Hg4CI4 (I4/mmm)

Hg4CI4 was modelled from Cd4CCl4 (I4/mmm; itself a randomly generated crystal) by replacing Cd by Ca, then replacing Cl by I, then replacing Ca by Hg.

Structure relaxed by PBEsol in the program VASP. Also run on that structure: r2SCAN (VASP) and PBE (GPAW). Relaxed separately: the machine-learned potential SevenNet-l3i5.

Computing times, on virtual CPUs of a shared server
Method | k-points | One run
PBEsol (VASP) | 6×6×6 | not given
PBE (GPAW) | 6×6×6 | 3.1 min on 6 CPUs
r2SCAN (VASP) | 6×6×6 | not given
SevenNet-l3i5 | n/a | under 1 s on 1 CPU
One run is the wall time to compute the 9-atom cell from scratch, at fixed geometry with those k-points, plus any analysis of its bands, orbitals and charges, which differs between methods.

A machine-learned potential finds that this structure, once disturbed, distorts and gains at least 412 meV per atom. The density of states is a broadened average over interpolated bands, and can be 20% or more from the value at the Fermi level itself. The formation energy's elemental references include diamond-cubic C and the I2 molecule.

The crystal is tetragonal (I4/mmm). Its primitive cell in fractional coordinates:
a, b, c = 5.245, 5.245, 9.134 Å; α, β, γ = 106.68°, 106.68°, 90°
C 0.5 0.5 0
I 0.108 0.108 0.2161
I 0.75 0.25 0.5
I 0.25 0.75 0.5
I 0.892 0.892 0.7839
Hg 0.5 0 0
Hg 0 0.5 0
Hg 0.6381 0.6381 0.2762
Hg 0.3619 0.3619 0.7238

At 0 K, SevenNet-l3i5 finds it unstable, with imaginary vibration at the zone centre (down to 212i cm⁻¹). In PBEsol it is unstable against its elements.

Property | Method and value
Formation energy (eV/atom) | PBEsol gives 0.369, SevenNet-l3i5 gives 0.385
Volume per atom (Å³) | PBEsol gives 25.51, SevenNet-l3i5 gives 28.36
Density of states at E_F (states/eV per atom) | PBEsol gives 0.42, r2SCAN gives 0.33, PBE gives 0.35

It has no band gap in PBEsol, and the states at the Fermi level are mainly I p.